Relaxed structures from a DFT study of an adlayer of TiCp on Al-terminated γ-TiAl(110)

They can include metastable forms and reference structures, such as a clean host or a free molecule. Learned potentials proposed many of the starting structures, and made any amorphous part.

A slab (Al64C25H25Ti53, net moment 0.1 μB), relaxed in rev-vdW-DF2 with the first 64 atoms held:
167
Lattice="13.8647 0 0 -4.3372 13.1689 0 0 0 27.5" pbc="T T F"
Al 5.795 0.823 6
Al 12.727 0.823 6
Al 3.519 2.469 6
Al 10.452 2.469 6
Al 1.244 4.115 6
Al 8.177 4.115 6
Al -1.031 5.761 6
Al 5.901 5.761 6
Al 3.626 7.407 6
Al 10.559 7.407 6
Al 1.351 9.054 6
Al 8.283 9.054 6
Al -0.924 10.7 6
Al 6.008 10.7 6
Al -3.2 12.346 6
Al 3.733 12.346 6
Ti 3.466 0 7.404
Ti 10.399 0 7.404
Ti 1.191 1.646 7.404
Ti 8.123 1.646 7.404
Ti -1.084 3.292 7.404
Ti 5.848 3.292 7.404
Ti 3.573 4.938 7.404
Ti 10.505 4.938 7.404
Ti 1.298 6.584 7.404
Ti 8.23 6.584 7.404
Ti -0.978 8.23 7.404
Ti 5.955 8.23 7.404
Ti -3.253 9.877 7.404
Ti 3.679 9.877 7.404
Ti 1.404 11.523 7.404
Ti 8.337 11.523 7.404
Al 5.795 0.823 8.808
Al 12.727 0.823 8.808
Al 3.519 2.469 8.808
Al 10.452 2.469 8.808
Al 1.244 4.115 8.808
Al 8.177 4.115 8.808
Al -1.031 5.761 8.808
Al 5.901 5.761 8.808
Al 3.626 7.407 8.808
Al 10.559 7.407 8.808
Al 1.351 9.054 8.808
Al 8.283 9.054 8.808
Al -0.924 10.7 8.808
Al 6.008 10.7 8.808
Al -3.2 12.346 8.808
Al 3.733 12.346 8.808
Ti 3.466 0 10.212
Ti 10.399 0 10.212
Ti 1.191 1.646 10.212
Ti 8.123 1.646 10.212
Ti -1.084 3.292 10.212
Ti 5.848 3.292 10.212
Ti 3.573 4.938 10.212
Ti 10.505 4.938 10.212
Ti 1.298 6.584 10.212
Ti 8.23 6.584 10.212
Ti -0.978 8.23 10.212
Ti 5.955 8.23 10.212
Ti -3.253 9.877 10.212
Ti 3.679 9.877 10.212
Ti 1.404 11.523 10.212
Ti 8.337 11.523 10.212
Al 5.778 0.806 11.614
Al 3.553 2.463 11.595
Al 1.224 4.146 11.598
Al 8.19 4.106 11.648
Al 5.935 5.717 11.608
Al -1.017 5.774 11.613
Al 3.603 7.405 11.582
Al 10.536 7.446 11.611
Al 8.272 9.035 11.644
Al 1.35 9.059 11.606
Al -0.95 10.728 11.62
Al 3.749 12.301 11.615
Al -3.194 12.371 11.638
Al 12.719 0.854 11.662
Al 10.47 2.46 11.662
Al 5.997 10.689 11.656
Ti 3.592 4.931 12.921
Ti 8.105 1.54 12.963
Ti 1.24 1.756 12.981
Ti 10.553 5.016 12.954
Ti 1.289 6.609 13.014
Ti 5.884 8.115 12.976
Ti -0.993 8.302 12.981
Ti 1.379 11.485 12.997
Ti 8.334 11.541 12.957
Ti 3.452 0.037 13.084
Ti 5.896 3.242 13.069
Ti -1.085 3.332 13.133
Ti 8.229 6.563 13.118
Ti 3.68 9.825 13.081
Ti 10.554 9.931 13.098
Ti 6.085 13.142 13.146
Al 3.591 2.534 14.337
Al 1.285 4.229 14.342
Al 3.554 7.325 14.33
Al 10.571 7.473 14.328
Al 1.315 9.049 14.336
Al -0.94 10.722 14.345
Al 3.712 12.272 14.347
Al 5.769 0.767 14.361
Al 5.882 5.659 14.365
Al -0.989 5.854 14.359
Al 8.233 9.014 14.418
Al -3.177 12.411 14.431
Al 12.755 0.861 14.484
Al 10.456 2.467 14.463
Al 8.186 4.086 14.452
Al 5.982 10.652 14.472
Ti 8.105 1.588 15.639
Ti 10.52 4.992 15.617
Ti 5.815 8.13 15.644
Ti 1.289 1.82 15.65
Ti 8.395 11.454 15.681
H 3.109 6.688 16.624
H 3.864 3.366 16.714
H 1.527 4.708 16.88
C 4.045 7.168 16.919
C 2.907 2.927 16.998
H -1.943 7.487 17.023
H 4.078 11.958 16.995
C 1.659 3.643 17.076
H 5.436 5.403 17.122
H 9.222 7.367 17.13
H 10.463 9.625 17.126
H 1.576 12.981 17.059
C 5.268 6.474 17.221
C 3.817 12.995 17.208
C 6.828 0.366 17.264
C 9.907 6.549 17.342
C 11.324 6.608 17.258
H 3.421 9.289 17.297
C 4.173 8.509 17.395
C 9.705 10.361 17.385
H -2.986 12.244 17.363
C 9.917 11.757 17.476
C 9.057 0.84 17.649
C 2.716 1.652 17.61
H -0.978 5.059 17.616
C 11.834 5.323 17.58
H 10.138 0.744 17.73
H 3.468 0.87 17.702
C 6.923 1.701 17.737
C 0.718 2.79 17.731
C 9.535 5.234 17.721
H 7.893 9.118 17.695
C 8.345 10.099 17.664
C 8.667 12.372 17.808
H 6.091 2.389 17.876
C 10.736 4.466 17.869
H 8.516 4.894 17.879
C 6.136 7.403 17.862
C 7.695 11.341 17.915
H 12.821 0.262 17.966
C 8.288 1.99 17.977
H -0.319 3.025 17.959
C 5.451 8.649 17.966
C 1.382 1.583 18.062
H 10.807 3.425 18.172
H 6.645 11.487 18.158
H 7.125 7.176 18.257
H 8.675 2.924 18.365
H 5.84 9.556 18.416
H 0.939 0.748 18.592

A slab (Al64C25H25Ti53, net moment 0.3 μB), relaxed in rev-vdW-DF2 with the first 64 atoms held:
167
Lattice="13.8647 0 0 -4.3372 13.1689 0 0 0 27.5" pbc="T T F"
Al 5.795 0.823 6
Al 12.727 0.823 6
Al 3.519 2.469 6
Al 10.452 2.469 6
Al 1.244 4.115 6
Al 8.177 4.115 6
Al -1.031 5.761 6
Al 5.901 5.761 6
Al 3.626 7.407 6
Al 10.559 7.407 6
Al 1.351 9.054 6
Al 8.283 9.054 6
Al -0.924 10.7 6
Al 6.008 10.7 6
Al -3.2 12.346 6
Al 3.733 12.346 6
Ti 3.466 0 7.404
Ti 10.399 0 7.404
Ti 1.191 1.646 7.404
Ti 8.123 1.646 7.404
Ti -1.084 3.292 7.404
Ti 5.848 3.292 7.404
Ti 3.573 4.938 7.404
Ti 10.505 4.938 7.404
Ti 1.298 6.584 7.404
Ti 8.23 6.584 7.404
Ti -0.978 8.23 7.404
Ti 5.955 8.23 7.404
Ti -3.253 9.877 7.404
Ti 3.679 9.877 7.404
Ti 1.404 11.523 7.404
Ti 8.337 11.523 7.404
Al 5.795 0.823 8.808
Al 12.727 0.823 8.808
Al 3.519 2.469 8.808
Al 10.452 2.469 8.808
Al 1.244 4.115 8.808
Al 8.177 4.115 8.808
Al -1.031 5.761 8.808
Al 5.901 5.761 8.808
Al 3.626 7.407 8.808
Al 10.559 7.407 8.808
Al 1.351 9.054 8.808
Al 8.283 9.054 8.808
Al -0.924 10.7 8.808
Al 6.008 10.7 8.808
Al -3.2 12.346 8.808
Al 3.733 12.346 8.808
Ti 3.466 0 10.212
Ti 10.399 0 10.212
Ti 1.191 1.646 10.212
Ti 8.123 1.646 10.212
Ti -1.084 3.292 10.212
Ti 5.848 3.292 10.212
Ti 3.573 4.938 10.212
Ti 10.505 4.938 10.212
Ti 1.298 6.584 10.212
Ti 8.23 6.584 10.212
Ti -0.978 8.23 10.212
Ti 5.955 8.23 10.212
Ti -3.253 9.877 10.212
Ti 3.679 9.877 10.212
Ti 1.404 11.523 10.212
Ti 8.337 11.523 10.212
Al 5.784 0.799 11.617
Al 3.562 2.462 11.605
Al 1.242 4.135 11.59
Al 8.192 4.112 11.65
Al 5.93 5.745 11.619
Al -1.016 5.767 11.6
Al 3.627 7.385 11.599
Al 10.541 7.445 11.602
Al 1.331 9.048 11.6
Al 8.265 9.034 11.616
Al -0.947 10.724 11.62
Al 5.981 10.698 11.646
Al 3.74 12.319 11.645
Al -3.204 12.365 11.649
Al 12.724 0.843 11.655
Al 10.47 2.47 11.654
Ti 8.109 1.558 12.983
Ti 1.257 1.752 12.966
Ti 3.616 4.942 12.973
Ti 10.569 5.025 12.964
Ti 1.269 6.544 12.983
Ti 5.909 8.179 13.041
Ti -0.982 8.279 12.974
Ti 3.644 9.822 12.989
Ti 1.375 11.464 13.042
Ti 8.261 11.481 12.974
Ti 3.459 0.026 13.095
Ti 10.433 0.043 13.135
Ti 5.901 3.245 13.068
Ti -1.064 3.327 13.102
Ti 8.254 6.579 13.09
Ti 10.555 9.916 13.068
Al 3.592 2.511 14.348
Al 1.295 4.187 14.349
Al 5.908 5.719 14.347
Al 3.588 7.29 14.348
Al 10.578 7.485 14.328
Al 1.261 8.978 14.348
Al 8.241 9.031 14.348
Al 5.79 0.774 14.355
Al 8.189 4.131 14.449
Al -0.979 5.83 14.357
Al -0.959 10.695 14.353
Al 5.964 10.664 14.445
Al 3.718 12.283 14.435
Al -3.178 12.379 14.439
Al 12.761 0.865 14.466
Al 10.477 2.511 14.465
Ti 1.259 1.727 15.626
Ti 10.522 5.026 15.636
Ti 3.561 9.682 15.633
Ti 8.401 11.528 15.642
Ti 8.129 1.675 15.661
H 1.505 4.63 16.86
H -2.185 7.71 16.912
H 3.732 3.135 16.995
H 1.229 8.071 17.023
H 5.337 1.598 17.058
C 1.529 3.561 17.076
H 3.685 6.938 17.124
H 7.513 8.891 17.085
H 10.166 9.449 17.143
C 2.723 2.765 17.17
C 11.229 6.758 17.187
C 2.161 8.59 17.242
H 2.431 12.499 17.191
C 6.397 1.532 17.287
H 9.039 7.216 17.303
C 3.462 7.993 17.274
C 7.968 9.857 17.3
C 7.147 0.326 17.387
H -0.835 5.447 17.427
C 9.852 6.507 17.432
C 9.359 10.139 17.367
C 11.948 5.557 17.456
C 7.253 2.618 17.626
C 0.449 2.78 17.588
H -0.591 3.084 17.64
C 7.264 11.049 17.636
C 2.362 1.508 17.735
H 6.958 3.663 17.666
C 4.383 8.986 17.724
C 2.29 9.937 17.669
H 1.472 10.651 17.742
H 6.185 11.155 17.684
C 9.523 11.495 17.728
C 8.464 0.666 17.79
C 9.71 5.164 17.845
H 3.038 0.677 17.929
C 8.53 2.072 17.948
C 11.009 4.568 17.866
H 5.443 8.835 17.9
H -3.385 11.989 17.855
C 8.222 12.067 17.896
H 4.962 13.149 17.913
C 0.969 1.529 17.994
C 3.653 10.183 17.966
H 8.776 4.695 18.131
H 11.248 3.556 18.182
H 7.99 13.09 18.181
H 9.406 2.62 18.271
H 4.058 11.118 18.342
H 0.394 0.727 18.439

A slab (Al64C30H30Ti54), relaxed in rev-vdW-DF2 with the first 64 atoms held:
178
Lattice="13.8647 0 0 -4.3372 13.1689 0 0 0 27.5" pbc="T T F"
Al 5.795 0.823 6
Al 12.727 0.823 6
Al 3.519 2.469 6
Al 10.452 2.469 6
Al 1.244 4.115 6
Al 8.177 4.115 6
Al -1.031 5.761 6
Al 5.901 5.761 6
Al 3.626 7.407 6
Al 10.559 7.407 6
Al 1.351 9.054 6
Al 8.283 9.054 6
Al -0.924 10.7 6
Al 6.008 10.7 6
Al -3.2 12.346 6
Al 3.733 12.346 6
Ti 3.466 0 7.404
Ti 10.399 0 7.404
Ti 1.191 1.646 7.404
Ti 8.123 1.646 7.404
Ti -1.084 3.292 7.404
Ti 5.848 3.292 7.404
Ti 3.573 4.938 7.404
Ti 10.505 4.938 7.404
Ti 1.298 6.584 7.404
Ti 8.23 6.584 7.404
Ti -0.978 8.23 7.404
Ti 5.955 8.23 7.404
Ti -3.253 9.877 7.404
Ti 3.679 9.877 7.404
Ti 1.404 11.523 7.404
Ti 8.337 11.523 7.404
Al 5.795 0.823 8.808
Al 12.727 0.823 8.808
Al 3.519 2.469 8.808
Al 10.452 2.469 8.808
Al 1.244 4.115 8.808
Al 8.177 4.115 8.808
Al -1.031 5.761 8.808
Al 5.901 5.761 8.808
Al 3.626 7.407 8.808
Al 10.559 7.407 8.808
Al 1.351 9.054 8.808
Al 8.283 9.054 8.808
Al -0.924 10.7 8.808
Al 6.008 10.7 8.808
Al -3.2 12.346 8.808
Al 3.733 12.346 8.808
Ti 3.466 0 10.212
Ti 10.399 0 10.212
Ti 1.191 1.646 10.212
Ti 8.123 1.646 10.212
Ti -1.084 3.292 10.212
Ti 5.848 3.292 10.212
Ti 3.573 4.938 10.212
Ti 10.505 4.938 10.212
Ti 1.298 6.584 10.212
Ti 8.23 6.584 10.212
Ti -0.978 8.23 10.212
Ti 5.955 8.23 10.212
Ti -3.253 9.877 10.212
Ti 3.679 9.877 10.212
Ti 1.404 11.523 10.212
Ti 8.337 11.523 10.212
Al 5.795 0.842 11.58
Al 12.722 0.847 11.594
Al 10.457 2.446 11.594
Al 3.519 2.451 11.58
Al 1.191 4.132 11.61
Al 8.126 4.13 11.597
Al -1.05 5.755 11.635
Al 5.885 5.756 11.646
Al 3.599 7.408 11.646
Al 1.378 9.054 11.646
Al -0.908 10.706 11.646
Al 6.027 10.706 11.635
Al -3.149 12.332 11.597
Al 3.786 12.33 11.61
Al 10.528 7.41 11.663
Al 8.313 9.051 11.663
Ti 8.126 1.642 12.924
Ti 1.187 1.651 12.924
Ti -0.975 8.227 12.946
Ti 5.951 8.235 12.947
Ti 3.521 0.004 13.045
Ti 5.793 3.29 13.045
Ti 3.472 4.865 12.973
Ti 10.397 4.872 12.97
Ti 1.504 11.598 12.973
Ti 8.444 11.59 12.97
Ti 12.723 3.309 13.069
Ti 1.257 6.594 13.128
Ti 3.719 9.868 13.127
Ti 6.118 13.153 13.069
Ti 8.167 6.595 13.154
Ti -3.191 9.867 13.154
Al 5.841 0.883 14.305
Al 12.773 0.897 14.334
Al 3.472 2.411 14.306
Al 10.405 2.396 14.335
Al 8.077 4.059 14.327
Al -3.1 12.403 14.327
Al 1.146 4.075 14.356
Al -1.108 5.739 14.414
Al 3.601 7.363 14.416
Al 1.374 9.1 14.416
Al 6.084 10.724 14.414
Al 3.83 12.387 14.355
Al 5.839 5.706 14.459
Al 10.515 7.373 14.476
Al 8.325 9.089 14.476
Al -0.863 10.758 14.458
Ti 10.366 4.804 15.645
Ti 8.475 11.659 15.645
Ti 3.486 4.802 15.668
Ti -0.97 8.249 15.657
Ti 5.943 8.216 15.659
Ti 1.489 11.663 15.667
H 6.605 1.446 16.582
H 2.692 1.858 16.593
H -0.175 1.339 16.767
H 9.477 1.964 16.778
H 7.585 3.902 16.817
H -2.615 12.574 16.82
C 6.331 0.453 16.944
C 13.524 0.298 17.047
C 2.97 2.849 16.954
C 8.644 4.039 17.044
H 1.415 6.943 16.983
H 3.557 9.531 16.977
C -3.674 12.436 17.046
C 9.645 3.005 17.055
H 0.945 3.8 17.201
H 4.024 12.683 17.198
H 4.112 0.562 17.279
H 5.188 2.733 17.291
C 2.027 3.877 17.285
H -0.92 5.675 17.349
C 0.489 7.397 17.322
C 4.482 9.078 17.318
H 5.892 10.8 17.34
C 2.942 12.601 17.281
C 5.046 0.024 17.391
C 4.256 3.275 17.399
C -0.76 6.742 17.456
C 5.732 9.733 17.451
H 3.872 6.974 17.624
C 4.662 7.709 17.618
C 0.309 8.766 17.616
H 1.099 9.502 17.619
C 10.81 3.536 17.676
C 9.214 5.197 17.662
C 9.621 11.28 17.668
C 8.021 12.937 17.668
H 11.417 0.296 17.814
H 11.749 3.006 17.828
H 8.716 6.151 17.819
C -1.735 7.731 17.806
C 6.706 8.745 17.806
H 10.122 10.329 17.832
C 2.748 4.922 17.929
C 6.038 7.495 17.902
C -1.067 8.982 17.897
C 2.225 11.556 17.93
C 4.12 4.544 17.986
H 11.071 7.568 17.986
H 7.764 8.909 17.987
C 0.852 11.928 17.985
C 10.538 4.869 18.052
H -1.532 9.932 18.147
C 8.296 11.607 18.053
H 6.502 6.546 18.158
H 4.926 5.122 18.426
H 2.309 5.801 18.39
H 2.668 10.68 18.393
H 0.048 11.349 18.427
H 11.225 5.525 18.575
H 7.609 10.952 18.577

A slab (Al64C30H30Ti54, net moment 2.8 μB), relaxed in rev-vdW-DF2 with the first 64 atoms held:
178
Lattice="13.8647 0 0 -4.3372 13.1689 0 0 0 27.5" pbc="T T F"
Al 5.795 0.823 6
Al 12.727 0.823 6
Al 3.519 2.469 6
Al 10.452 2.469 6
Al 1.244 4.115 6
Al 8.177 4.115 6
Al -1.031 5.761 6
Al 5.901 5.761 6
Al 3.626 7.407 6
Al 10.559 7.407 6
Al 1.351 9.054 6
Al 8.283 9.054 6
Al -0.924 10.7 6
Al 6.008 10.7 6
Al -3.2 12.346 6
Al 3.733 12.346 6
Ti 3.466 0 7.404
Ti 10.399 0 7.404
Ti 1.191 1.646 7.404
Ti 8.123 1.646 7.404
Ti -1.084 3.292 7.404
Ti 5.848 3.292 7.404
Ti 3.573 4.938 7.404
Ti 10.505 4.938 7.404
Ti 1.298 6.584 7.404
Ti 8.23 6.584 7.404
Ti -0.978 8.23 7.404
Ti 5.955 8.23 7.404
Ti -3.253 9.877 7.404
Ti 3.679 9.877 7.404
Ti 1.404 11.523 7.404
Ti 8.337 11.523 7.404
Al 5.795 0.823 8.808
Al 12.727 0.823 8.808
Al 3.519 2.469 8.808
Al 10.452 2.469 8.808
Al 1.244 4.115 8.808
Al 8.177 4.115 8.808
Al -1.031 5.761 8.808
Al 5.901 5.761 8.808
Al 3.626 7.407 8.808
Al 10.559 7.407 8.808
Al 1.351 9.054 8.808
Al 8.283 9.054 8.808
Al -0.924 10.7 8.808
Al 6.008 10.7 8.808
Al -3.2 12.346 8.808
Al 3.733 12.346 8.808
Ti 3.466 0 10.212
Ti 10.399 0 10.212
Ti 1.191 1.646 10.212
Ti 8.123 1.646 10.212
Ti -1.084 3.292 10.212
Ti 5.848 3.292 10.212
Ti 3.573 4.938 10.212
Ti 10.505 4.938 10.212
Ti 1.298 6.584 10.212
Ti 8.23 6.584 10.212
Ti -0.978 8.23 10.212
Ti 5.955 8.23 10.212
Ti -3.253 9.877 10.212
Ti 3.679 9.877 10.212
Ti 1.404 11.523 10.212
Ti 8.337 11.523 10.212
Al 12.709 0.841 11.637
Al 3.522 2.441 11.612
Al 10.448 2.487 11.638
Al 1.271 4.111 11.606
Al -1.021 5.772 11.617
Al 3.652 7.392 11.604
Al 10.562 7.419 11.595
Al 1.364 9.023 11.6
Al 8.272 9.082 11.641
Al -0.954 10.694 11.582
Al 5.991 10.704 11.612
Al 3.706 12.34 11.634
Al -3.218 12.371 11.613
Al 5.796 0.794 11.661
Al 8.189 4.135 11.666
Al 5.934 5.745 11.653
Ti 8.159 1.708 13.041
Ti 5.842 3.211 13.03
Ti -1.065 3.338 12.978
Ti 3.619 4.87 13.02
Ti 1.378 6.598 12.988
Ti 8.304 6.66 13.017
Ti -0.992 8.205 12.969
Ti 5.96 8.208 12.988
Ti -3.268 9.933 12.989
Ti 1.309 11.403 12.989
Ti 8.316 11.606 13.02
Ti 1.185 1.666 13.073
Ti 10.532 4.999 13.09
Ti 3.658 9.85 13.058
Ti -0.9 13.107 13.051
Ti 5.978 13.153 13.055
Al 3.535 2.423 14.343
Al 1.324 4.167 14.321
Al 3.66 7.338 14.34
Al 10.599 7.509 14.349
Al -1.017 10.626 14.343
Al 6.016 10.704 14.313
Al -3.251 12.347 14.337
Al 12.7 0.838 14.395
Al 10.467 2.487 14.41
Al -0.945 5.841 14.37
Al 1.325 8.933 14.371
Al 3.642 12.314 14.373
Al 5.739 0.743 14.53
Al 5.953 5.747 14.497
Al 8.31 9.187 14.49
Al 8.202 4.134 14.554
Ti -0.884 3.349 15.651
Ti 1.23 11.371 15.672
Ti 5.86 3.267 15.825
Ti 8.311 6.723 15.8
Ti 5.964 8.297 15.758
Ti 8.068 1.478 15.854
H 3.552 10.059 16.188
H 6.133 12.869 16.398
H 10.566 4.904 16.599
H 3.642 5.2 16.555
H 11.314 7.506 16.635
H -1.652 10.296 16.587
H 2.941 2.577 16.723
C 4.276 9.564 16.832
C -0.652 10.643 16.864
C 9.773 0.28 16.999
H 10.782 2.262 16.999
C 10.356 7.103 16.975
C 3.871 3.022 17.066
H 1.663 4.446 17.091
C 4.198 4.412 17.058
C 10.021 5.717 17.07
H 0.453 8.692 17.122
H 5.91 11.091 17.063
H 1.223 1.749 17.229
C 0.44 9.775 17.234
C 5.531 10.092 17.234
H -0.979 12.836 17.232
C 9.93 1.659 17.28
C 0.721 3.946 17.288
H 3.293 7.595 17.256
C 4.161 8.247 17.345
C 0.511 2.544 17.432
C -0.348 11.958 17.354
C -0.5 4.606 17.618
H 3.813 12.016 17.578
C 4.213 13.023 17.579
H -0.651 5.681 17.674
C 9.355 7.849 17.665
C 4.881 2.333 17.79
C 13.042 2.336 17.845
C 5.41 4.566 17.768
C 8.83 5.617 17.821
H 9.35 8.928 17.796
H 5.967 5.487 17.872
C 1.39 10.565 17.931
H 4.886 1.272 18
H 12.584 1.371 18.045
C 8.815 2.09 18.036
C 12.416 3.607 17.966
H 8.266 4.713 18.012
C 6.195 9.103 17.999
C 0.905 11.894 17.999
C 5.349 7.967 18.073
C 7.955 0.977 18.205
C 5.83 3.293 18.222
C 8.42 6.923 18.189
H 11.41 3.794 18.329
H 2.329 10.21 18.348
H 8.707 3.067 18.485
H 7.157 9.235 18.482
H 1.432 12.717 18.466
H 5.517 7.076 18.665
H 7.034 0.975 18.776
H 6.692 3.108 18.849
H 7.574 7.154 18.822

A slab (Al64C30H30Ti54, net moment 0.1 μB), relaxed in rev-vdW-DF2 with the first 64 atoms held:
178
Lattice="13.8647 0 0 -4.3372 13.1689 0 0 0 27.5" pbc="T T F"
Al 5.795 0.823 6
Al 12.727 0.823 6
Al 3.519 2.469 6
Al 10.452 2.469 6
Al 1.244 4.115 6
Al 8.177 4.115 6
Al -1.031 5.761 6
Al 5.901 5.761 6
Al 3.626 7.407 6
Al 10.559 7.407 6
Al 1.351 9.054 6
Al 8.283 9.054 6
Al -0.924 10.7 6
Al 6.008 10.7 6
Al -3.2 12.346 6
Al 3.733 12.346 6
Ti 3.466 0 7.404
Ti 10.399 0 7.404
Ti 1.191 1.646 7.404
Ti 8.123 1.646 7.404
Ti -1.084 3.292 7.404
Ti 5.848 3.292 7.404
Ti 3.573 4.938 7.404
Ti 10.505 4.938 7.404
Ti 1.298 6.584 7.404
Ti 8.23 6.584 7.404
Ti -0.978 8.23 7.404
Ti 5.955 8.23 7.404
Ti -3.253 9.877 7.404
Ti 3.679 9.877 7.404
Ti 1.404 11.523 7.404
Ti 8.337 11.523 7.404
Al 5.795 0.823 8.808
Al 12.727 0.823 8.808
Al 3.519 2.469 8.808
Al 10.452 2.469 8.808
Al 1.244 4.115 8.808
Al 8.177 4.115 8.808
Al -1.031 5.761 8.808
Al 5.901 5.761 8.808
Al 3.626 7.407 8.808
Al 10.559 7.407 8.808
Al 1.351 9.054 8.808
Al 8.283 9.054 8.808
Al -0.924 10.7 8.808
Al 6.008 10.7 8.808
Al -3.2 12.346 8.808
Al 3.733 12.346 8.808
Ti 3.466 0 10.212
Ti 10.399 0 10.212
Ti 1.191 1.646 10.212
Ti 8.123 1.646 10.212
Ti -1.084 3.292 10.212
Ti 5.848 3.292 10.212
Ti 3.573 4.938 10.212
Ti 10.505 4.938 10.212
Ti 1.298 6.584 10.212
Ti 8.23 6.584 10.212
Ti -0.978 8.23 10.212
Ti 5.955 8.23 10.212
Ti -3.253 9.877 10.212
Ti 3.679 9.877 10.212
Ti 1.404 11.523 10.212
Ti 8.337 11.523 10.212
Al 12.724 0.799 11.647
Al 10.501 2.446 11.606
Al 1.266 4.125 11.647
Al 8.171 4.133 11.579
Al -0.993 5.722 11.607
Al 5.92 5.758 11.597
Al 3.59 7.444 11.585
Al 10.541 7.407 11.579
Al 1.323 9.044 11.64
Al 8.292 9.038 11.596
Al 5.962 10.723 11.585
Al 3.733 12.376 11.64
Al 5.785 0.858 11.665
Al 3.552 2.476 11.659
Al -0.961 10.698 11.665
Al -3.196 12.313 11.659
Ti 10.547 4.909 12.908
Ti 5.917 8.256 12.897
Ti 1.225 1.621 12.952
Ti 8.192 1.751 12.978
Ti 3.637 5.042 12.98
Ti 8.231 6.584 12.989
Ti -1.057 8.132 12.978
Ti 8.258 11.43 12.98
Ti 1.363 11.552 12.952
Ti 10.395 0.004 13.119
Ti -1.007 3.236 13.088
Ti 5.877 3.338 13.123
Ti 1.293 6.586 13.119
Ti 10.577 9.835 13.121
Ti 3.594 9.938 13.064
Ti 3.46 0.004 13.178
Al 8.261 4.214 14.314
Al 5.977 5.858 14.345
Al 10.492 7.298 14.316
Al 3.649 7.51 14.293
Al 8.215 8.952 14.341
Al 5.916 10.645 14.291
Al 10.549 2.514 14.351
Al -1.044 5.654 14.353
Al 1.301 9.035 14.418
Al 3.735 12.4 14.419
Al 12.728 0.778 14.458
Al 5.821 0.87 14.482
Al 3.563 2.526 14.455
Al 1.286 4.128 14.458
Al -0.961 10.658 14.482
Al -3.241 12.285 14.455
Ti 8.216 1.814 15.639
Ti -1.107 8.086 15.641
Ti 1.234 1.615 15.681
Ti 3.643 5.118 15.652
Ti 8.186 11.395 15.653
Ti 1.471 11.475 15.693
H 4.377 8.111 16.535
H 5.614 9.696 16.537
H 8.714 4.847 16.565
H 9.98 6.775 16.559
C 8.579 3.807 16.872
C 4.102 7.124 16.906
C 10.95 7.183 16.856
C 6.444 10.29 16.917
H 10.713 3.101 17.049
H -1.663 5.314 17.024
H 1.881 7.259 17.061
H 5.57 12.338 17.054
C 9.651 2.893 17.17
C -1.748 6.392 17.155
H 6.379 3.67 17.268
C 5.025 6.106 17.307
H 6.11 6.18 17.271
C 2.794 6.717 17.29
H 8.01 8.721 17.287
H 10.486 9.335 17.28
C 7.713 9.767 17.319
C 6.388 11.662 17.286
C 7.37 3.245 17.386
C -2.702 8.494 17.388
H 12.78 1.646 17.65
H 3.531 10.006 17.569
C 2.647 10.634 17.638
C 0.841 0.477 17.737
C 0.001 1.629 17.677
C 2.192 2.33 17.74
C 0.838 2.777 17.679
H 0.489 3.806 17.652
H 1.008 9.14 17.71
C 1.31 10.178 17.699
C 2.638 12.045 17.706
H 3.519 12.672 17.721
H 3.06 0.277 17.764
C 2.183 0.917 17.76
H 3.082 2.941 17.769
C 0.457 11.318 17.79
C 1.281 12.477 17.794
H -3.807 12.612 17.761
H 5.271 0.335 17.862
C 9.082 1.781 17.853
C 4.266 5.072 17.927
C 2.892 5.459 17.909
C -0.837 7.232 17.855
C 8.433 10.833 17.93
H -0.627 11.31 17.856
C 7.608 12 17.901
C 7.683 2.012 17.986
C -1.436 8.513 18
H 9.632 0.937 18.263
H 2.068 4.892 18.327
H 0.125 6.928 18.262
H 7.865 12.97 18.311
H 4.67 4.187 18.413
H 9.399 10.75 18.421
H 6.975 1.352 18.473
H -0.992 9.365 18.503
